Relaxed surfaces of Te17Se12 (P1)

Miller indices refer to the conventional cell with roughly a = 4.3 Å, b = 4.6 Å, c = 53.1 Å, alpha = 90.0°, beta = 90.0°, gamma = 120.0°. A slab's termination, or an adsorbate's site, needn't be the most stable one. Unless it was free, the lattice is the bulk crystal's, which may come from another functional.

A (010) slab (36 Se and 51 Te atoms), relaxed in r2SCAN+rVV10 with the first 29 atoms held:
87
Lattice="4.3503 0 0 0.3492 54.1805 0 0 0 24.0955" pbc="T T F"
Te 0.62 29.828 10.918
Te 3.756 3.714 11.029
Te 3.788 9.36 11.001
Te 0.66 35.474 10.998
Te 4.06 52.247 11.035
Se 0.568 18.66 11.088
Se 0.544 24.318 11.117
Se 4.25 46.734 11.228
Se 4.609 41.014 11.414
Se 3.849 14.923 11.658
Te 3.219 31.788 11.94
Se 0.956 1.883 12.05
Te 1.192 7.393 12.01
Te 3.217 20.495 11.98
Te 3.233 26.142 11.96
Se 3.443 37.29 12.056
Te 1.614 44.893 12.121
Se 1.314 50.391 12.052
Te 1.228 13.021 12.155
Se 0.542 27.966 12.808
Se 0.549 33.638 12.842
Se 3.859 5.535 12.89
Se 3.87 11.195 12.919
Te 0.755 16.828 12.938
Te 0.616 22.456 13.009
Te 3.702 0.025 13.062
Te 0.633 39.11 13.149
Te 4.12 48.56 13.081
Te 4.195 42.944 13.178
Te 2.74 29.762 7.195
Te 2.667 35.497 7.225
Te 1.692 3.749 7.281
Te 1.643 9.471 7.322
Se 2.622 18.693 7.307
Se 2.64 24.246 7.289
Te 2.054 52.258 7.271
Se 2.218 46.746 7.39
Se 1.747 14.953 7.608
Se 2.672 41.051 7.551
Te 1.058 26.09 8.106
Te 1.045 31.778 8.116
Se 3.184 1.885 8.214
Te 3.344 7.444 8.2
Te 0.933 20.516 8.179
Se 1.157 37.357 8.236
Se 3.577 50.384 8.227
Te 3.419 13.097 8.306
Te 3.911 44.892 8.276
Te 2.855 16.845 9.036
Se 2.702 27.921 9.034
Se 2.723 33.658 9.018
Se 1.661 5.563 9.108
Te 1.568 0.017 9.232
Se 1.721 11.283 9.195
Te 2.71 22.447 9.196
Te 2.011 48.538 9.198
Te 2.778 39.15 9.254
Te 2.139 42.954 9.269
Te 2.757 29.828 14.746
Te 2.779 35.398 14.83
Te 1.618 3.711 14.867
Te 1.693 9.314 14.851
Se 2.747 18.603 14.933
Se 2.727 24.353 14.89
Te 1.898 52.255 14.863
Se 2.007 46.727 15.034
Se 1.803 14.787 15.218
Se 2.91 40.815 15.326
Te 1.048 20.487 15.798
Te 1.092 26.186 15.829
Te 1.002 31.753 15.78
Se 3.188 1.884 15.866
Te 3.424 7.351 15.858
Se 1.16 37.163 15.896
Te 3.753 44.846 15.938
Se 3.517 50.402 15.903
Te 3.517 12.908 16.014
Se 2.682 28.022 16.65
Se 1.788 5.49 16.706
Te 2.11 16.824 16.727
Te 2.769 22.499 16.718
Se 2.64 33.608 16.651
Te 1.665 0.017 16.824
Se 1.869 11.087 16.784
Te 1.949 42.84 16.761
Te 2.024 48.546 16.849
Te 2.728 38.906 16.995

A (010) slab (36 Se and 51 Te atoms), relaxed in r2SCAN+rVV10 with the first 38 atoms held:
87
Lattice="4.3503 0 0 0.3492 54.1805 0 0 0 25.6516" pbc="T T F"
Se 2.737 33.651 10.61
Se 1.696 5.547 10.658
Se 1.707 11.207 10.687
Te 2.943 16.84 10.706
Te 1.54 0.037 10.83
Te 2.804 22.468 10.778
Te 1.958 48.572 10.85
Te 2.821 39.122 10.918
Te 2.033 42.956 10.946
Te 0.62 29.828 12.474
Te 3.756 3.714 12.585
Te 3.788 9.36 12.557
Se 0.568 18.66 12.644
Te 0.66 35.474 12.555
Te 4.06 52.247 12.591
Se 0.544 24.318 12.673
Se 4.25 46.734 12.784
Se 4.609 41.014 12.97
Se 3.849 14.923 13.214
Te 3.217 20.495 13.536
Te 3.233 26.142 13.516
Te 3.219 31.788 13.496
Se 0.956 1.883 13.606
Te 1.192 7.393 13.566
Se 3.443 37.29 13.612
Se 1.314 50.391 13.608
Te 1.228 13.021 13.711
Te 1.614 44.893 13.677
Se 3.859 5.535 14.446
Se 0.542 27.966 14.364
Se 0.549 33.638 14.398
Se 3.87 11.195 14.475
Te 0.755 16.828 14.494
Te 3.702 0.025 14.618
Te 0.616 22.456 14.566
Te 4.12 48.56 14.637
Te 0.633 39.11 14.705
Te 4.195 42.944 14.734
Te 1.15 40.341 7.271
Te 1.698 3.737 8.834
Te 1.682 9.415 8.821
Te 2.747 29.773 8.755
Te 2.787 35.49 8.811
Se 2.707 18.674 8.943
Se 2.687 24.251 8.856
Se 2.824 41.03 8.93
Te 2.014 52.27 8.869
Se 2.105 46.766 9.027
Se 1.756 14.965 9.299
Te 3.389 7.409 9.745
Te 1.087 26.085 9.661
Te 1.049 31.786 9.69
Se 3.178 1.877 9.786
Te 1.035 20.511 9.77
Se 1.309 37.386 9.816
Se 3.531 50.397 9.83
Te 3.417 13.06 9.88
Te 3.721 44.9 9.888
Se 2.723 27.929 10.586
Te 2.793 29.814 16.293
Te 2.542 35.426 16.297
Te 1.624 3.708 16.419
Te 1.692 9.311 16.402
Te 1.925 52.254 16.395
Se 2.758 18.601 16.482
Se 2.741 24.352 16.45
Se 2.573 40.948 16.502
Se 2.13 46.713 16.488
Se 1.797 14.787 16.772
Se 0.723 36.813 17.164
Te 1.057 20.485 17.345
Te 1.044 31.747 17.311
Se 3.196 1.884 17.424
Te 3.422 7.35 17.414
Te 1.109 26.187 17.39
Te 3.896 44.801 17.379
Se 3.56 50.398 17.423
Te 3.512 12.908 17.565
Te 2.06 42.758 18.149
Se 2.702 28.02 18.208
Se 2.653 33.616 18.158
Se 1.785 5.49 18.257
Se 1.863 11.088 18.335
Te 2.134 16.822 18.28
Te 2.774 22.495 18.273
Te 2.081 48.511 18.325
Te 1.677 0.008 18.367

A (010) slab (36 Se and 51 Te atoms), relaxed in r2SCAN+rVV10 with the first 29 atoms held:
87
Lattice="4.3615 0 0 0.0227 54.1816 0 0 0 24.0363" pbc="T T F"
Te 2.947 44.899 10.908
Te 2.746 7.398 11.01
Te 2.874 13.025 11.082
Te 1.451 29.829 11.09
Te 1.525 35.475 11.127
Se 2.678 1.886 11.203
Se 1.605 18.661 11.157
Se 1.602 24.319 11.224
Se 2.723 50.395 11.165
Se 1.671 41.012 11.713
Te 3.309 16.829 11.902
Te 0.994 9.354 12.044
Se 1.316 46.73 11.964
Te 1.018 3.707 12.054
Te 3.286 22.456 12.089
Se 3.059 27.966 12.084
Se 3.076 33.638 12.127
Te 1.039 52.242 12.064
Te 3.37 39.11 12.237
Se 1.579 14.917 12.348
Se 2.68 5.529 12.897
Se 2.695 11.188 12.934
Se 1.662 37.281 13.022
Te 2.993 42.939 12.957
Te 2.856 48.555 13.006
Te 2.767 0.018 13.088
Te 1.53 20.485 13.087
Te 1.505 26.131 13.095
Te 1.465 31.778 13.128
Te 0.536 44.947 7.227
Te 0.537 7.359 7.311
Te 4.291 13.046 7.299
Se 3.954 18.791 7.301
Te 3.783 29.867 7.339
Se 0.452 1.826 7.369
Se 3.886 24.387 7.417
Te 3.79 35.55 7.434
Se 0.43 50.386 7.374
Se 3.913 41.053 7.705
Te 1.236 16.96 8.049
Te 3.228 3.664 8.191
Te 3.185 9.372 8.23
Se 3.343 46.785 8.211
Te 3.168 52.253 8.238
Te 1.157 22.519 8.252
Se 0.94 27.989 8.285
Se 0.928 33.671 8.32
Te 1.182 39.173 8.392
Se 3.881 15.068 8.802
Se 0.498 5.498 9.134
Se 0.522 11.259 9.099
Te 0.743 42.961 9.118
Te 3.785 20.552 9.247
Te 0.587 48.603 9.204
Te 0.529 0.01 9.266
Te 3.725 26.155 9.266
Te 3.671 31.794 9.315
Se 3.856 37.354 9.289
Te 0.757 44.825 14.711
Te 0.493 7.393 14.818
Se 3.829 18.552 14.867
Te 3.662 29.805 14.9
Se 0.591 50.385 14.936
Se 0.504 1.923 14.963
Te 0.623 12.993 14.983
Se 3.763 24.267 14.996
Te 3.769 35.434 14.954
Se 3.965 40.895 15.301
Te 1.17 16.736 15.738
Te 3.075 9.32 15.836
Se 3.47 46.68 15.767
Te 3.217 3.745 15.9
Te 1.084 22.384 15.895
Se 0.917 27.939 15.921
Te 3.267 52.242 15.874
Se 0.958 33.597 15.957
Te 1.301 39.025 16.069
Se 3.863 14.872 16.416
Se 0.433 5.589 16.721
Se 0.401 11.142 16.71
Te 0.307 42.925 16.712
Te 0.576 48.537 16.733
Te 0.569 0.076 16.798
Te 3.748 20.349 16.755
Te 3.788 26.068 16.837
Se 4.003 37.19 16.84
Te 3.789 31.726 16.886

A (010) slab (36 Se and 51 Te atoms), relaxed in r2SCAN+rVV10 with the first 29 atoms held:
87
Lattice="4.3741 0 0 0.3247 54.1807 0 0 0 24.1882" pbc="T T F"
Te 0.71 22.343 10.897
Te 0.735 27.99 10.951
Te 0.776 33.636 10.978
Te 4.048 44.774 11.045
Te 3.822 1.886 11.058
Se 0.682 16.84 11.118
Te 4.104 50.42 11.062
Se 3.91 7.398 11.35
Se 4.571 39.208 11.395
Se 3.907 13.116 11.785
Te 3.328 24.302 11.913
Te 3.362 18.657 11.956
Se 3.554 29.812 11.978
Se 3.533 35.47 12.016
Se 1.289 42.929 12.065
Se 1.285 48.589 12.072
Te 1.527 54.098 12.053
Te 1.201 5.563 12.154
Te 1.262 11.178 12.299
Se 0.645 20.483 12.792
Se 0.635 26.155 12.801
Se 4.217 52.24 12.926
Se 3.906 3.732 12.966
Te 0.854 15.009 12.988
Te 0.787 31.664 12.997
Te 0.672 37.292 13.113
Te 4.05 46.729 13.08
Te 4.142 41.101 13.152
Te 3.831 9.229 13.291
Te 2.844 22.272 7.198
Te 2.799 27.979 7.205
Te 2.732 33.668 7.215
Te 2.082 44.774 7.284
Te 2.033 50.465 7.319
Te 1.665 1.997 7.357
Se 2.784 16.816 7.362
Se 1.768 7.5 7.526
Se 2.377 39.224 7.566
Se 1.829 13.109 7.767
Te 1.157 24.291 8.103
Se 1.306 29.838 8.142
Te 1.122 18.628 8.159
Se 1.192 35.517 8.226
Se 3.522 48.596 8.244
Te 3.681 54.152 8.249
Te 3.364 5.661 8.313
Se 3.615 42.913 8.279
Te 3.514 11.211 8.47
Se 2.838 26.156 9.026
Te 2.983 14.976 9.142
Se 2.796 20.452 9.058
Se 1.721 3.815 9.217
Te 2.922 31.711 9.152
Te 1.903 46.716 9.237
Se 2 52.275 9.152
Te 2.766 37.313 9.259
Te 2.033 41.11 9.294
Te 1.716 9.292 9.455
Te 2.856 22.364 14.713
Te 2.908 27.956 14.786
Te 3.007 33.582 14.808
Te 1.672 1.821 14.876
Se 2.804 16.844 14.897
Te 1.842 44.801 14.868
Te 1.94 50.418 14.896
Se 1.736 7.304 15.109
Se 2.354 39.211 15.169
Se 1.74 13.036 15.39
Te 1.117 24.308 15.742
Te 1.161 18.713 15.771
Se 1.339 29.78 15.794
Se 1.388 35.429 15.901
Se 3.469 42.954 15.948
Se 3.508 48.589 15.894
Te 3.732 54.051 15.892
Te 3.359 5.446 16.025
Te 3.516 11.118 16.136
Se 2.754 20.541 16.602
Se 2.749 26.163 16.609
Se 2.098 52.192 16.74
Se 1.763 3.606 16.807
Te 2.224 15.104 16.772
Te 2.87 31.632 16.761
Te 2.964 37.268 16.758
Te 1.894 41.126 16.825
Te 1.975 46.73 16.842
Te 1.763 9.108 16.992
